Relaxed structures: R-3m RbSmO2(10-14) on I-42d CuGaSe2(110)

3 cells of RbSmO2(10-14) on 2 of CuGaSe2(110), with [20-2-1] along [1-10]; the film is strained by +3.0% and +2.7% in the plane and −1.5% along its normal. The learned potential PET-MAD placed the film on the substrate, for up to three pairs of terminations. DFT then relaxed up to 6 Å on each side of the interface, with the rest of the substrate held and the rest of the film rigid, and the same atoms of each slab alone.

The interface (24 Cu, 24 Ga, 42 O, 21 Rb, 48 Se and 21 Sm atoms), relaxed in r2SCAN+rVV10:
180
Lattice="4.6083 6.4309 0 -8.9742 6.4309 0 0 0 53.76" pbc="T T F"
Se -3.401 2.473 6.601
Se -5.584 8.904 6.601
Se -7.938 5.701 6.943
Se -1.146 5.7 6.943
Cu -1.494 3.41 7.547
Ga -5.898 6.819 7.522
Ga 0.893 6.819 7.522
Cu -3.676 9.841 7.547
Cu -6.474 9.459 8.743
Cu 0.317 9.459 8.743
Ga -2.25 6.434 8.941
Ga 4.541 6.435 8.941
Se 0.098 2.423 8.956
Se -4.485 5.522 8.951
Se 2.306 5.522 8.951
Se -2.085 8.853 8.956
Ga -1.067 3.226 10.911
Se -7.863 5.647 10.931
Se -1.071 5.647 10.931
Cu -5.586 6.423 10.896
Cu 1.205 6.423 10.896
Se -5.537 8.832 10.887
Se 1.254 8.832 10.887
Ga -3.25 9.657 10.911
Cu 0 0 12.89
Se 0.021 2.399 12.905
Ga -4.487 3.215 12.89
Ga 2.304 3.215 12.89
Se -4.448 5.639 12.875
Se 2.343 5.639 12.875
Cu -2.183 6.431 12.89
Se -2.161 8.83 12.905
Se -3.356 2.424 14.883
Cu -1.091 3.215 14.868
Se -1.07 5.615 14.852
Ga -5.579 6.431 14.868
Ga 1.213 6.431 14.868
Se -5.539 8.855 14.883
Cu -3.274 9.646 14.868
Se -3.253 12.045 14.852
Ga 0 0 16.846
Se 0.039 2.424 16.83
Cu -4.487 3.215 16.846
Cu 2.304 3.215 16.846
Ga -2.183 6.431 16.846
Se -2.144 8.855 16.83
Se -4.466 5.615 16.861
Se 2.326 5.615 16.861
Ga -1.091 3.215 18.823
Se -7.843 5.639 18.839
Se -1.052 5.639 18.839
Cu -5.579 6.431 18.823
Cu 1.213 6.431 18.823
Se -5.557 8.83 18.808
Se 1.234 8.83 18.808
Ga -3.274 9.646 18.823
Cu 0 0 20.801
Se 0.021 2.399 20.817
Ga -4.487 3.215 20.801
Ga 2.304 3.215 20.801
Se -4.448 5.639 20.786
Se 2.343 5.639 20.786
Cu -2.183 6.431 20.801
Se -2.161 8.83 20.817
Se -3.356 2.424 22.795
Cu -1.091 3.215 22.779
Se -1.07 5.615 22.764
Ga -5.579 6.431 22.779
Ga 1.213 6.431 22.779
Se -5.539 8.855 22.795
Cu -3.274 9.646 22.779
Se -3.253 12.045 22.764
Ga 0.005 0.013 24.734
Se -0.001 2.433 24.737
Se -4.408 5.577 24.727
Se -2.119 8.887 24.737
Cu 2.268 3.216 24.771
Se 2.332 5.624 24.775
Ga -2.152 6.471 24.752
Cu 0.178 9.588 24.862
Ga -1.271 3.183 26.688
Se -0.993 5.608 26.717
Se -7.772 5.678 26.688
Cu -5.471 6.369 26.675
Se -5.5 8.803 26.664
Ga -3.232 9.686 26.752
Cu 1.369 6.311 26.887
Se 1.121 8.767 26.931
Ga 1.984 3.751 27.882
Cu -0.322 0.237 28.146
Cu -2.597 6.523 28.138
Se 0.045 2.532 28.625
Se -4.642 5.677 28.748
Se -2.26 8.794 28.741
Se 2.353 5.758 29.017
Ga -4.59 3.334 29.052
O 0.352 9.402 30.796
Rb -1.406 4.322 31.2
Rb -7.362 8.5 31.558
Rb -4.407 6.556 31.747
O -1.417 1.068 31.807
O -7.405 5.354 31.808
Sm 0.912 7.268 31.815
Sm -2.296 9.587 31.814
Sm -5.1 11.761 31.896
O -1.504 7.263 32.048
O -4.519 9.354 32.044
O 1.42 5.043 32.065
O 0.773 7.315 34.074
O -2.208 9.45 34.078
O -5.236 11.556 34.144
Rb -0.916 1.796 34.333
Rb -3.832 3.944 34.273
Sm 1.328 4.907 34.347
Sm -1.619 7.097 34.32
Rb -6.925 6.061 34.373
Sm -4.643 9.238 34.376
O -1.052 4.785 34.568
O -4.019 6.925 34.565
O -7.003 9.059 34.564
O 1.241 4.865 36.71
O -1.75 7.009 36.71
O -4.742 9.153 36.71
Sm -1.103 4.637 36.932
Sm -4.095 6.781 36.932
Rb 1.197 7.855 36.933
Sm -7.086 8.924 36.932
Rb -1.794 9.999 36.933
Rb -4.786 12.142 36.933
O -0.459 2.262 37.153
O -3.45 4.406 37.153
O -6.441 6.55 37.153
O -1.246 4.554 39.283
O -4.237 6.697 39.283
O -7.229 8.841 39.283
Sm -0.599 2.182 39.505
Sm -3.59 4.325 39.505
Rb 1.701 5.4 39.506
Sm -6.582 6.469 39.505
Rb -1.29 7.543 39.506
Rb -4.282 9.687 39.506
O 1.662 8.381 39.726
O -1.329 10.525 39.726
O -4.32 12.669 39.726
O -0.742 2.098 41.856
O -3.733 4.242 41.856
O -6.724 6.386 41.856
Rb -0.786 5.088 42.08
Rb -3.777 7.232 42.08
Sm 1.522 8.301 42.078
Rb -6.769 9.375 42.08
Sm -1.469 10.444 42.078
Sm -4.461 12.588 42.078
O 2.167 5.926 42.299
O -0.825 8.07 42.299
O -3.816 10.213 42.299
O 1.466 8.178 44.34
O -1.525 10.321 44.34
O -4.516 12.465 44.34
Rb -0.283 2.601 44.575
Rb -3.275 4.744 44.575
Sm 2.105 5.908 44.591
Rb -6.266 6.888 44.575
Sm -0.887 8.051 44.591
Sm -3.878 10.195 44.591
O -0.269 5.749 44.771
O -3.261 7.892 44.771
O -6.252 10.036 44.771
O 2.008 5.764 46.826
O -0.984 7.907 46.826
O -3.975 10.051 46.826
Sm -0.423 5.538 46.906
Sm -3.415 7.681 46.906
Sm -6.406 9.825 46.906
O 0.299 3.383 47.123
O -2.692 5.527 47.123
O -5.684 7.67 47.123
Rb -2.766 2.29 47.355
Rb -5.758 4.434 47.355
Rb -8.749 6.578 47.355

The strained slab of R-3m RbSmO2(10-14) alone (42 O, 21 Rb and 21 Sm atoms), relaxed in r2SCAN+rVV10:
84
Lattice="4.6083 6.4309 0 -8.9742 6.4309 0 0 0 28.8" pbc="T T F"
Rb -1.38 4.373 6.479
Rb -4.37 6.519 6.479
Rb -7.362 8.661 6.479
O -1.364 1.234 6.661
O -4.355 3.378 6.661
O -7.347 5.522 6.661
Sm 0.932 7.598 6.839
Sm -2.059 9.742 6.839
Sm -5.051 11.885 6.839
O 1.484 5.214 6.924
O -1.507 7.358 6.924
O -4.498 9.501 6.924
O 0.788 7.397 9.05
O -2.204 9.541 9.05
O -5.195 11.685 9.05
Sm 1.36 5.035 9.232
Sm -1.632 7.179 9.232
Sm -4.623 9.323 9.232
Rb -0.886 1.895 9.276
Rb -3.877 4.039 9.276
Rb -6.868 6.183 9.276
O -1.013 4.884 9.451
O -4.004 7.028 9.451
O -6.996 9.171 9.451
O 1.27 4.98 11.602
O -1.721 7.124 11.602
O -4.713 9.268 11.602
Sm -1.074 4.752 11.825
Sm -4.066 6.896 11.825
Rb 1.226 7.97 11.826
Sm -7.057 9.039 11.825
Rb -1.765 10.114 11.826
Rb -4.757 12.257 11.826
O -0.43 2.377 12.046
O -3.421 4.521 12.046
O -6.412 6.664 12.046
O 1.774 2.525 14.176
O -1.217 4.669 14.176
O -4.208 6.812 14.176
Sm -0.57 2.296 14.398
Sm -3.561 4.44 14.398
Rb 1.73 5.515 14.399
Sm -6.553 6.584 14.398
Rb -1.261 7.658 14.399
Rb -4.253 9.802 14.399
O 1.692 8.496 14.619
O -1.3 10.64 14.619
O -4.291 12.784 14.619
O -0.713 2.213 16.749
O -3.704 4.357 16.749
O -6.695 6.501 16.749
Rb -0.757 5.203 16.972
Rb -3.748 7.347 16.972
Sm 1.551 8.416 16.971
Rb -6.74 9.49 16.972
Sm -1.44 10.559 16.971
Sm -4.432 12.703 16.971
O 2.196 6.041 17.192
O -0.796 8.185 17.192
O -3.787 10.328 17.192
O 1.495 8.293 19.233
O -1.496 10.436 19.233
O -4.487 12.58 19.233
Rb -0.254 2.716 19.468
Rb -3.246 4.859 19.468
Sm 2.134 6.023 19.483
Rb -6.237 7.003 19.468
Sm -0.858 8.166 19.483
Sm -3.849 10.31 19.483
O -0.24 5.864 19.664
O -3.232 8.007 19.664
O -6.223 10.151 19.664
O 2.037 5.879 21.719
O -0.955 8.022 21.719
O -3.946 10.166 21.719
Sm -0.394 5.653 21.799
Sm -3.386 7.796 21.799
Sm -6.377 9.94 21.799
O 0.328 3.498 22.016
O -2.663 5.641 22.016
O -5.655 7.785 22.016
Rb -2.737 2.405 22.248
Rb -5.729 4.549 22.248
Rb -8.72 6.693 22.248
